Relaxed structures: amorphous SiO2/HfO2 with an oxide layer of 50% Mg and 50% Ta

Each slab has the added oxide between SiO2 below and HfO2 above. Learned potentials melted, quenched and relaxed it. DFT then relaxed only its middle, for up to 12 steps.

A slab (Hf24Mg4O110Si24Ta4), relaxed in r2SCAN:
166
Lattice="10.5 0 0 0 10.5 0 0 0 29" pbc="T T F"
O 1.002 2.716 5.306
O 2.278 7.878 5.328
O 2.104 0.169 5.369
O 9.487 4.816 5.424
O 1.642 5.239 5.435
O 3.65 2.209 5.572
O 10.461 9.365 5.631
Si 0.465 4.179 5.849
Si 2.14 1.703 5.921
Si 1.547 9.244 5.91
O 4.192 6.049 6.014
Si 2.596 6.413 6.033
O 9.032 7.354 6.014
O 7.857 9.764 5.977
O 6.905 5.936 6.072
O 5.622 3.816 6.171
O 6.033 1.217 6.343
Si 8.516 5.862 6.285
Si 9.152 8.893 6.443
Si 4.952 2.414 6.519
Si 5.515 5.344 6.686
Si 6.982 0.121 7.045
O 0.287 3.91 7.439
O 1.738 9.137 7.514
O 2.01 1.713 7.557
O 2.138 6.531 7.588
O 8.753 5.523 7.849
O 6.092 9.52 7.875
O 8.085 0.843 8.029
O 4.447 2.524 8.07
O 9.304 9.105 8.078
O 5.449 5.414 8.322
O 3.814 0.083 8.437
Si 2.284 7.912 8.411
Si 9.769 4.477 8.539
Si 3.244 1.565 8.6
O 3.886 8.082 8.659
Si 4.805 9.402 8.846
O 8.876 3.26 9.055
Si 8.806 10.316 9.091
O 10.456 5.137 9.897
Si 5.136 5.218 9.901
O 1.668 7.667 9.872
O 9.632 0.92 9.991
O 2.885 1.716 10.145
O 7.914 9.556 10.197
Si 8.697 2.264 10.299
O 3.704 5.92 10.288
O 7.153 1.839 10.43
O 5.31 9.505 10.373
O 5.114 3.732 10.509
O 6.382 6.038 10.552
Si 2.626 6.903 10.961
Si 6.689 9.485 11.237
O 1.394 3.467 11.264
Si 0.55 4.822 11.375
Si 2.306 2.207 11.559
O 9.162 3.114 11.623
Hf 5.761 2.297 11.738
O 1.61 6.001 11.874
O 3.218 8.056 11.892
Si 6.639 6.534 12.054
O 6.92 8.119 12.058
O 6.497 0.19 12.325
O 1.505 1.037 12.336
O 3.597 2.562 12.486
O 6.984 3.425 12.678
O 7.95 5.785 12.696
Si 8.57 4.165 12.813
O 10.2 4.904 12.774
O 5.311 6.243 12.922
Si 3.284 8.452 13.458
O 4.631 9.293 13.662
Si 1.44 0.387 13.822
O 1.96 9.352 13.813
O 5.318 1.696 13.96
Mg 1.217 5.699 14.163
O 10.464 0.494 14.441
O 2.475 4.216 14.44
O 3.201 7.085 14.352
Ta 6.098 10.374 14.402
Ta 3.677 2.856 14.542
O 8.538 4 14.457
O 7.709 9.401 14.506
Mg 6.875 2.973 14.642
O 5.201 4.132 14.713
O 2.47 1.232 14.805
Ta 4.943 6.015 14.819
Mg 8.479 5.956 14.851
O 6.62 6.483 15.326
O 7.342 1.228 15.351
Hf 8.953 0.016 15.601
O 10.324 6.047 15.659
O 5.342 9.796 16.047
O 3.998 2.537 16.432
O 4.189 5.957 16.59
O 9.597 8.995 16.628
Mg 2.748 1.011 16.793
O 1.048 0.866 17.613
Hf 0.041 5.92 17.606
O 9.142 0.885 17.742
O 1.213 4.207 17.753
O 1.121 7.711 17.838
O 6.516 0.833 17.99
O 6.116 4.281 18.026
O 9.144 4.322 18.018
O 6.601 7.791 17.985
Hf 5.304 9.634 18.012
O 3.97 0.543 18.201
Hf 5.09 2.354 18.186
Hf 5.154 6.226 18.241
Hf 0.098 9.645 18.198
Hf 10.395 2.568 18.302
O 4.055 8.129 18.54
O 9.084 6.819 18.806
Hf 7.846 0.779 19.445
O 3.794 3.023 19.382
Hf 7.631 4.15 19.404
O 3.644 5.84 19.448
Hf 2.323 4.241 19.517
Hf 2.324 7.634 19.465
Ta 7.741 7.846 19.51
O 8.929 9.44 19.462
O 8.908 2.494 19.701
O 6.444 2.494 19.894
O 1.004 2.693 19.91
O 1.093 5.981 19.875
O 6.663 6.064 19.906
O 1.217 9.296 19.89
O 6.439 9.502 19.892
O 2.348 0.755 21.579
O 7.595 0.751 21.567
O 2.351 4.252 21.586
O 7.598 4.258 21.57
O 2.348 7.748 21.579
O 7.596 7.749 21.574
O 5.068 0.743 21.767
O 10.324 0.753 21.769
O 5.074 4.246 21.776
O 10.325 4.25 21.773
O 5.072 7.744 21.773
O 10.323 7.751 21.767
Hf 0.941 2.501 22.067
Hf 6.184 2.495 22.051
Hf 0.942 6.001 22.064
Hf 6.19 5.996 22.061
Hf 0.939 9.5 22.058
Hf 6.186 9.496 22.056
Hf 3.604 0.743 23.164
Hf 8.851 0.75 23.153
Hf 3.607 4.243 23.169
Hf 8.851 4.25 23.156
Hf 3.604 7.742 23.164
Hf 8.854 7.75 23.156
O 2.312 2.495 23.542
O 7.559 2.502 23.518
O 2.312 6.002 23.541
O 7.561 6.001 23.535
O 2.312 9.5 23.53
O 7.56 9.506 23.525
O 4.756 2.49 23.586
O 9.999 2.499 23.588
O 4.755 5.992 23.591
O 10.001 6.002 23.582
O 4.755 9.492 23.589
O 10.001 9.5 23.581

A slab (Hf24Mg4O110Si24Ta4), relaxed in r2SCAN:
166
Lattice="10.5 0 0 0 10.5 0 0 0 29" pbc="T T F"
O 3.56 4.599 5.242
O 1.228 3.155 5.445
O 6.222 5.467 5.496
O 5.62 2.829 5.569
O 1.014 5.761 5.595
O 0.452 0.403 5.84
Si 5.069 4.354 5.889
Si 2.032 4.522 5.894
O 8.871 6.285 5.91
O 6.392 0.08 5.953
O 6.923 8.059 6.018
O 0.21 8.219 6.1
Si 7.275 6.494 6.251
Si 0.953 1.858 6.406
Si 10.4 6.647 6.396
Si 6.131 1.59 6.52
Si 7.186 9.444 6.832
Si 10.399 9.663 6.772
O 8.786 9.761 6.943
O 2.431 1.623 7.016
O 7.603 1.926 7.08
O 10.278 2.245 7.46
O 4.848 4.446 7.495
O 2.263 4.556 7.506
O 5.017 1.381 7.674
O 8.531 4.134 7.835
O 7.056 6.276 7.843
Si 8.781 2.547 7.967
O 0.083 6.417 8.006
Si 3.51 1.493 8.208
O 0.661 9.747 8.218
O 6.623 9.384 8.367
Si 3.548 4.322 8.465
Si 7.683 5.137 8.774
O 3.064 0.186 9.017
O 3.448 2.837 9.112
O 8.558 2.109 9.497
Si 10.342 5.806 9.499
Si 1.683 9.969 9.545
O 6.541 4.352 9.613
O 3.521 5.398 9.64
O 0.37 4.361 9.833
O 8.72 5.865 9.765
Si 6.387 9.423 9.918
O 4.862 9.076 10.182
O 0.678 0.285 10.546
O 6.807 0.384 10.456
O 0.415 6.891 10.646
O 2.37 8.902 10.633
O 7.286 8.303 10.679
Si 7.799 1.584 10.802
Si 6.286 4.159 11.189
Si 3.554 5.418 11.278
Si 3.843 8.519 11.293
O 6.852 2.669 11.585
O 3.999 6.954 11.58
Mg 0.765 4.04 11.656
O 4.772 4.353 11.653
O 9.027 1.234 11.808
Si 0.127 0.929 11.91
O 7.141 5.295 11.951
O 2.275 5.028 12.083
Si 10.473 6.926 12.184
Si 7.708 8.343 12.216
O 1.045 2.219 12.303
O 9.299 8.083 12.359
O 9.78 5.461 12.586
O 4.445 9.157 12.719
O 7.395 9.789 12.901
O 6.912 7.391 13.293
O 0.225 0.164 13.356
O 0.963 7.306 13.42
Ta 8.046 5.504 13.57
O 7.809 3.765 13.966
Ta 5.75 9.215 14.146
Mg 8.991 10.048 14.134
Hf 1.512 1.667 14.32
Mg 6.742 2.124 14.432
O 5.634 0.484 14.69
O 10.496 3.151 14.75
O 2.714 3.267 14.833
O 9.284 6.729 14.817
O 2.916 0.431 14.888
Si 0.386 7.21 14.945
O 8.381 1.175 15.287
O 7.519 9.054 15.329
O 7.044 5.76 15.45
O 4.719 8.649 15.618
O 0.291 8.713 15.606
O 5.61 3.344 15.69
O 1.088 6.109 15.879
O 0.591 1.123 16.1
Ta 9.564 2.49 16.147
Ta 3.655 3.68 16.321
Si 6.698 4.407 16.307
O 4.148 5.462 16.344
Hf 8.071 7.449 16.432
Hf 3.962 10.401 16.441
O 8.025 3.545 16.566
Mg 7.656 10.496 16.837
O 3.746 1.85 17.218
Hf 0.328 9.928 17.243
O 8.94 9.069 17.449
O 2.376 9.738 17.596
O 5.857 10.498 17.581
O 9.569 6.637 17.675
O 6.548 7.654 17.704
O 9.312 1.141 17.849
O 10.349 3.698 17.752
O 2.423 3.95 17.843
O 6.213 4.953 17.754
Hf 0.922 5.595 17.785
Hf 4.775 6.678 17.906
O 2.62 6.873 17.909
O 4.304 8.468 19.018
Hf 3.093 2.227 19.148
O 0.428 9.033 19.112
Hf 9.754 2.508 19.222
Hf 9.075 7.91 19.337
Hf 2.271 8.194 19.288
Hf 5.83 9.688 19.36
O 7.896 3.106 19.507
O 4.615 3.363 19.462
O 1.077 1.6 19.649
Hf 6.293 4.296 19.666
O 4.795 5.966 19.728
O 0.924 6.476 19.709
O 7.776 9.423 19.735
O 4.376 0.705 19.794
O 7.951 6.289 19.868
O 2.689 2.445 21.393
O 6.192 2.449 21.39
O 9.683 2.451 21.394
O 2.705 7.694 21.386
O 6.199 7.698 21.386
O 9.691 7.699 21.393
O 2.698 5.167 21.586
O 6.198 5.169 21.588
O 9.697 5.173 21.596
O 2.694 10.419 21.582
O 6.198 10.422 21.581
O 9.696 10.421 21.585
Hf 0.945 1.035 21.875
Hf 4.446 1.036 21.871
Hf 7.946 1.04 21.873
Hf 0.95 6.282 21.876
Hf 4.449 6.285 21.872
Hf 7.946 6.288 21.878
Hf 2.695 3.699 22.979
Hf 6.194 3.699 22.978
Hf 9.693 3.7 22.983
Hf 2.7 8.947 22.971
Hf 6.199 8.95 22.971
Hf 9.697 8.952 22.976
O 0.939 2.403 23.349
O 4.445 2.405 23.346
O 0.955 7.653 23.343
O 4.453 7.656 23.344
O 7.939 2.407 23.351
O 0.949 4.845 23.408
O 4.444 4.848 23.404
O 7.944 4.85 23.408
O 7.943 7.658 23.35
O 0.947 10.094 23.402
O 4.447 10.098 23.396
O 7.949 10.101 23.399

A slab (Hf24Mg4O110Si24Ta4), relaxed in r2SCAN:
166
Lattice="10.5 0 0 0 10.5 0 0 0 29" pbc="T T F"
O 8.038 7.598 5.294
O 9.515 9.741 5.317
O 1.297 8.131 5.38
O 1.598 0.231 5.544
O 1.614 5.299 5.497
O 8.597 4.931 5.68
O 2.584 2.646 5.794
O 6.602 9.758 5.773
Si 8.099 9.102 5.924
Si 0.568 9.525 5.877
Si 1.216 6.733 6.221
O 4.185 0.449 6.255
O 0.085 3.268 6.292
Si 1.607 3.85 6.302
Si 8.619 6.443 6.258
Si 2.69 1.112 6.377
O 10.165 6.702 6.66
Si 9.147 3.828 6.756
O 7.977 2.748 6.922
Si 5.559 10.349 6.913
O 8.351 9.051 7.536
O 0.426 9.484 7.504
O 7.773 6.522 7.631
O 2.138 6.81 7.556
O 6.371 1.012 7.66
O 2.039 4.202 7.82
O 2.243 1.185 7.946
O 9.152 0.88 8.121
Si 7.746 1.691 8.117
O 5.19 9.317 8.145
O 9.245 4.48 8.264
Si 9.56 9.828 8.292
Si 2.451 5.575 8.568
Si 8.066 5.465 8.812
O 4.051 5.562 8.814
O 6.657 4.666 8.891
Si 2.529 0.932 9.506
Si 5.243 4.783 9.578
O 7.589 2.217 9.651
Si 4.986 9.502 9.729
O 3.929 0.252 9.811
O 4.749 3.274 9.914
O 1.61 5.745 9.935
O 9.622 9.423 9.877
O 1.424 10.418 10.056
O 8.325 6.126 10.263
O 4.279 8.134 10.355
O 2.456 2.257 10.492
O 6.258 9.91 10.528
O 9.772 1.32 10.757
Si 0.024 10.414 10.809
O 5.58 5.517 10.975
Si 8.38 2.077 11.057
Si 3.802 2.872 11.148
Si 1.122 6.32 11.366
O 10.289 7.204 11.408
O 8.886 3.523 11.6
Si 8.716 6.864 11.682
O 2.246 7.335 11.906
Si 3.746 7.907 11.863
O 4.572 1.75 12.073
O 3.635 4.207 12.099
Mg 7.246 9.86 12.065
O 7.898 8.104 12.191
O 7.554 1.354 12.263
O 0.785 5.038 12.333
Si 4.881 5.264 12.392
O 0.346 10.221 12.398
O 3.796 9.397 12.499
O 4.509 6.795 12.832
Si 4.048 0.433 12.912
O 8.698 5.769 12.992
Ta 9.883 4.036 13.135
O 0.281 2.316 13.248
Si 0.955 0.859 13.401
O 2.578 0.935 13.405
O 5.882 4.517 13.424
Mg 6.457 2.422 13.607
O 5.299 0.317 13.952
O 8.216 3.537 14.264
Hf 7.339 5.443 14.72
O 0.593 0.322 14.887
O 0.053 4.45 15.059
O 7.592 7.381 15.415
O 5.029 2.231 15.669
O 4.542 8.651 15.91
Hf 4.913 0.203 15.986
O 5.758 5.178 15.976
Mg 9.11 3.304 16.06
O 2.374 3.134 16.316
O 9.842 8.969 16.347
O 6.926 10.024 16.29
O 1.966 8.229 16.372
Ta 1.091 9.841 16.383
O 8.198 4.967 16.487
O 3.046 5.763 16.467
Hf 4.347 3.873 16.558
Hf 1.188 4.83 16.612
O 2.803 0.419 16.689
Ta 8.072 8.582 16.747
O 8.094 1.987 16.879
Ta 3.706 7.544 17.074
O 0.352 6.289 17.708
O 0.277 3.343 17.832
Hf 6.9 5.378 17.95
O 5.226 6.688 17.934
O 0.61 0.302 17.962
O 5.315 0.255 17.974
O 5.832 3.49 18.005
Hf 2.038 1.999 18.064
Hf 7.278 1.038 18.238
O 8.065 7.228 18.177
O 3.272 3.78 18.463
O 8.415 9.874 18.47
O 3.504 8.527 18.751
O 8.534 4.886 19.197
Hf 9.866 6.645 19.31
O 3.434 1.464 19.415
O 8.731 1.682 19.584
Hf 9.957 10.487 19.621
Hf 4.755 3.237 19.687
Hf 9.826 3.413 19.68
Hf 4.479 10.174 19.659
Mg 4.914 7.01 19.832
O 0.064 8.555 19.883
O 5.985 1.58 20.004
O 0.776 1.736 19.968
O 5.733 5.106 19.993
O 0.487 5.093 20.068
O 5.818 8.736 20.07
O 2.505 3.373 21.608
O 7.757 3.373 21.612
O 2.508 6.873 21.605
O 7.759 6.872 21.611
O 2.508 10.373 21.606
O 7.758 10.373 21.61
O 5.228 3.371 21.802
O 10.478 3.374 21.803
O 5.232 6.872 21.802
O 10.479 6.873 21.802
O 5.23 10.373 21.803
O 10.479 10.373 21.799
Hf 1.094 1.624 22.09
Hf 6.345 1.623 22.095
Hf 1.093 5.124 22.089
Hf 6.344 5.121 22.093
Hf 1.095 8.623 22.087
Hf 6.346 8.622 22.092
Hf 3.757 3.37 23.193
Hf 9.008 3.372 23.197
Hf 3.758 6.871 23.19
Hf 9.009 6.872 23.195
Hf 3.758 10.371 23.192
Hf 9.011 10.371 23.194
O 2.462 1.624 23.565
O 4.904 1.622 23.62
O 7.714 1.625 23.57
O 10.156 1.621 23.616
O 2.461 5.127 23.564
O 4.903 5.12 23.615
O 7.712 5.124 23.569
O 10.155 5.123 23.617
O 2.463 8.626 23.562
O 4.905 8.621 23.615
O 7.713 8.625 23.568
O 10.156 8.623 23.615

A slab (Hf24Mg4O110Si24Ta4), relaxed in r2SCAN:
166
Lattice="10.5 0 0 0 10.5 0 0 0 29" pbc="T T F"
O 3.55 8.438 5.322
O 6.117 7.909 5.383
O 0.806 8.001 5.516
O 8.722 7.001 5.554
O 2.307 5.9 5.763
Si 2.321 7.546 5.944
O 5.354 0.035 5.981
O 6.654 5.325 6.024
Si 4.986 8.916 6.008
Si 7.18 6.887 6.114
O 6.625 2.439 6.386
Si 10.06 7.42 6.42
O 7.717 10.283 6.85
Si 6.469 0.862 6.906
O 0.992 3.598 6.957
Si 6.401 3.985 6.967
Si 1.484 5.181 7.011
O 0.138 6.085 7.181
O 4.889 4.062 7.536
O 9.618 8.591 7.472
O 7.299 7.582 7.6
O 2.421 7.739 7.559
O 4.834 8.659 7.615
Si 8.091 9.01 7.837
O 7.447 4.266 8.166
O 2.571 5.163 8.237
Si 1.266 2.675 8.292
O 0.709 1.144 8.404
Si 3.432 8.661 8.409
O 2.777 10.134 8.402
O 6.251 1.048 8.531
O 2.889 2.609 8.483
Si 3.678 4.028 8.603
O 7.918 9.604 9.329
Si 1.646 0.21 9.417
Si 7.298 5.246 9.426
O 5.878 6.103 9.457
O 0.722 3.486 9.616
O 8.617 6.119 9.562
Si 6.946 0.326 9.805
O 3.167 8.003 9.894
O 4.153 4.184 10.135
O 0.456 6.966 10.2
O 0.997 9.449 10.199
O 5.699 10.139 10.549
O 2.215 1.138 10.667
Si 5.32 5.133 10.701
Si 1.648 7.991 10.652
O 7.714 1.363 10.777
O 6.822 4.398 10.779
Si 9.607 6.336 10.831
Si 0.366 3.571 11.192
O 9.909 4.846 11.425
O 10.082 2.199 11.567
O 4.988 5.895 12.034
O 8.781 7.073 12.005
Si 5.26 9.808 12.045
Si 8.639 1.69 12.077
O 3.638 9.969 12.129
Si 2.721 0.824 12.166
O 1.979 7.628 12.158
O 1.582 3.835 12.284
Mg 6.786 6.82 12.483
O 5.576 8.34 12.519
Mg 3.799 7.355 12.649
O 3.757 1.927 12.79
O 8.761 0.284 12.918
O 5.941 0.435 13.03
O 8.12 2.815 13.103
O 1.502 0.667 13.223
O 7.371 5.349 13.649
Si 5.056 1.601 13.722
O 5.748 3.033 13.943
Ta 1.835 4.842 13.924
Mg 9.079 6.427 13.877
Si 7.231 3.794 14.052
O 3.22 6.155 14.199
O 0.272 5.603 14.375
O 8.229 8.159 14.543
Ta 8.694 9.917 14.591
Si 1.472 0.049 14.725
O 2.733 9.51 14.781
O 0.032 9.81 14.952
O 4.596 0.974 15.183
O 5.152 8.011 15.229
O 2.385 3.838 15.344
O 7.667 3.771 15.604
O 7.71 0.408 15.81
O 1.638 1.071 15.941
Ta 4.253 9.503 15.929
Hf 4.249 6.286 15.977
Mg 4.052 2.805 16.089
O 5.106 4.488 16.13
O 3.236 7.985 16.779
Hf 6.805 4.218 17.31
O 5.689 2.311 17.484
O 5.641 6.428 17.544
O 5.793 9.468 17.465
O 3.504 10.337 17.554
O 3.087 5.717 17.716
O 0.597 5.85 17.738
O 8.127 6.031 17.738
Hf 7.161 0.794 17.837
O 8.173 2.568 17.841
O 3.058 2.717 17.838
O 0.567 2.762 17.786
O 8.393 9.426 17.848
Hf 1.741 0.92 17.949
O 0.919 9.456 17.863
Hf 1.695 7.602 18.102
Hf 7.071 7.816 18.124
Ta 1.677 4.256 18.282
O 5.532 4.31 19.174
Hf 4.538 2.494 19.253
Hf 9.553 2.572 19.288
Hf 9.509 5.958 19.262
Hf 4.497 6.052 19.275
Hf 9.791 9.536 19.287
Hf 4.488 9.654 19.264
O 5.675 0.743 19.443
O 0.279 0.843 19.391
O 0.225 7.681 19.51
O 3.019 7.787 19.61
O 5.588 7.871 19.555
O 3.062 0.819 19.735
O 8.312 0.773 19.666
O 0.39 4.316 19.685
O 2.995 4.325 19.763
O 8.359 4.294 19.774
O 8.257 7.702 19.759
O 4.193 2.546 21.392
O 9.442 2.544 21.391
O 4.194 6.035 21.391
O 9.442 6.041 21.39
O 4.196 9.536 21.387
O 9.448 9.538 21.39
O 1.663 2.539 21.582
O 6.913 2.541 21.585
O 1.664 6.038 21.582
O 6.915 6.038 21.587
O 1.668 9.539 21.589
O 6.919 9.537 21.579
Hf 2.78 0.79 21.871
Hf 8.031 0.791 21.867
Hf 2.783 4.29 21.873
Hf 8.032 4.29 21.873
Hf 2.783 7.788 21.869
Hf 8.035 7.788 21.873
Hf 0.194 2.539 22.976
Hf 5.445 2.539 22.978
Hf 0.196 6.038 22.976
Hf 5.445 6.037 22.979
Hf 0.195 9.538 22.978
Hf 5.448 9.536 22.971
O 4.149 0.791 23.342
O 9.396 0.793 23.344
O 9.4 4.296 23.349
O 4.152 7.789 23.341
O 9.402 7.791 23.348
O 1.339 0.79 23.4
O 6.59 0.786 23.392
O 1.343 4.286 23.399
O 4.15 4.296 23.352
O 6.594 4.285 23.403
O 1.345 7.786 23.399
O 6.595 7.79 23.399

A slab (Hf24Mg4O110Si24Ta4), relaxed in r2SCAN:
166
Lattice="10.5 0 0 0 10.5 0 0 0 29" pbc="T T F"
O 10.174 3.996 5.388
O 0.719 6.55 5.455
O 10.313 9.225 5.548
O 7.575 3.194 5.689
O 9.475 1.37 5.779
O 2.319 4.42 5.766
O 6.128 1.006 5.865
O 4.923 3.544 6.04
Si 0.816 5 6.02
Si 9.132 2.937 6.096
Si 0.765 8.012 6.159
O 2.261 8.677 6.219
O 4.152 6.164 6.308
Si 10.264 0.127 6.432
Si 6.217 2.586 6.367
O 5.412 8.695 6.442
Si 3.755 4.588 6.539
O 3.888 0.28 6.619
O 1.303 0.606 6.648
Si 5.433 10.312 6.76
Si 2.505 10.096 7.021
Si 4.936 7.294 7.185
O 0.504 5.069 7.618
O 6.242 6.45 7.632
O 9.269 3.171 7.7
O 0.287 7.834 7.703
O 9.679 10.195 7.895
O 6.409 2.52 7.992
O 3.454 4.271 8.102
O 8.171 8.088 8.053
O 6.099 10.469 8.242
Si 9.75 4.507 8.485
O 4.032 7.667 8.489
Si 9.619 8.668 8.453
O 8.523 5.543 8.611
Si 7.463 6.754 8.624
O 2.544 9.824 8.613
Si 6.594 1.3 9.053
O 3.632 1.809 9.2
Si 3.192 3.359 9.401
Si 3.415 8.776 9.492
O 8.036 0.842 9.742
O 1.669 3.284 9.851
O 9.869 4.046 10.01
O 9.694 9.144 9.989
O 0.003 1.342 10.162
O 6.955 7.021 10.187
O 4.393 9.823 10.228
Si 9.373 0.221 10.43
Si 4.288 0.93 10.421
O 5.781 1.537 10.42
Si 0.31 2.869 10.604
O 3.929 4.107 10.636
O 2.64 7.903 10.576
O 3.528 1.177 11.791
Si 6.984 7.404 11.801
O 2.015 5.691 11.886
Si 1.955 7.37 11.917
O 0.411 7.813 11.865
Si 3.357 4.672 12.032
O 9.563 10.358 12.059
O 0.21 3.045 12.183
O 8.422 7.999 12.161
O 5.907 8.556 12.246
Si 9.758 8.759 12.53
O 4.46 5.623 12.66
O 6.89 6.141 12.825
O 2.829 3.545 13.065
O 6.175 3.624 13.054
Mg 0.879 4.608 13.249
O 8.255 2.005 13.322
O 2.569 7.952 13.279
Si 5.786 5.138 13.476
O 1.379 1.1 13.644
Ta 3.179 1.523 13.648
O 5.636 1.197 13.693
Si 6.771 2.366 13.922
Ta 5.632 9.556 13.889
Ta 10.064 1.872 13.966
O 10.138 8.819 14.112
O 7.308 9.775 14.512
O 3.718 10.321 14.489
O 0.715 6.111 14.621
O 0.049 3.506 14.68
Hf 1.441 8.025 14.897
O 5.215 8.234 15.029
O 5.463 5.169 15.052
O 3.501 2.179 15.376
O 9.753 0.916 15.47
O 6.992 2.855 15.458
Mg 8.927 9.647 15.475
Mg 5.904 6.803 16.066
O 1.572 9.748 16.156
Mg 4.172 3.87 16.282
Hf 0.581 4.84 16.258
O 7.788 6.122 16.414
O 2.368 7.213 16.414
Hf 3.263 0.412 16.617
O 2.308 4.26 16.614
Hf 7.478 4.155 16.944
O 9.534 3.59 17.055
O 9.462 8.803 17.146
O 4.662 6.489 17.528
O 5.582 4.031 17.709
O 10.327 6.015 17.729
O 4.14 9.42 17.72
O 4.232 1.92 17.788
O 1.829 1.03 17.938
Hf 0.432 9.93 17.985
Hf 8.463 7.191 18.128
Ta 3.025 7.519 18.141
O 6.808 8.284 18.391
O 7.626 2.768 18.516
Hf 9.659 2.644 18.824
O 7.229 5.598 18.821
O 1.633 8.67 18.806
O 2.318 6.03 18.934
O 1.125 3.484 19.147
O 6.578 0.466 19.169
O 9.937 0.688 19.224
Hf 5.777 2.211 19.153
Hf 5.335 5.593 19.157
Hf 2.741 2.3 19.282
Hf 5.468 9.386 19.308
Hf 0.451 5.624 19.594
O 4.259 3.795 19.821
O 9.601 7.241 19.806
O 4.405 7.527 19.795
O 4.075 0.721 19.914
O 9.427 4.257 19.921
O 2.622 2.272 21.472
O 7.872 2.275 21.476
O 2.613 5.758 21.475
O 7.863 5.758 21.476
O 2.62 9.262 21.474
O 7.872 9.262 21.474
O 5.147 2.268 21.669
O 10.396 2.264 21.666
O 5.139 5.766 21.675
O 10.39 5.761 21.671
O 5.142 9.263 21.67
O 10.396 9.259 21.663
Hf 4.032 0.517 21.958
Hf 9.283 0.511 21.956
Hf 4.026 4.015 21.961
Hf 9.273 4.011 21.962
Hf 4.026 7.514 21.962
Hf 9.278 7.51 21.959
Hf 1.363 2.263 23.054
Hf 6.614 2.267 23.059
Hf 1.358 5.759 23.058
Hf 6.61 5.764 23.062
Hf 1.362 9.259 23.054
Hf 6.612 9.264 23.056
O 2.654 0.515 23.423
O 7.906 0.516 23.423
O 2.65 4.013 23.432
O 7.9 4.015 23.437
O 2.651 7.512 23.429
O 7.902 7.512 23.427
O 0.215 0.509 23.481
O 5.466 0.515 23.484
O 0.208 4.011 23.488
O 5.459 4.015 23.491
O 0.211 7.512 23.487
O 5.461 7.518 23.492
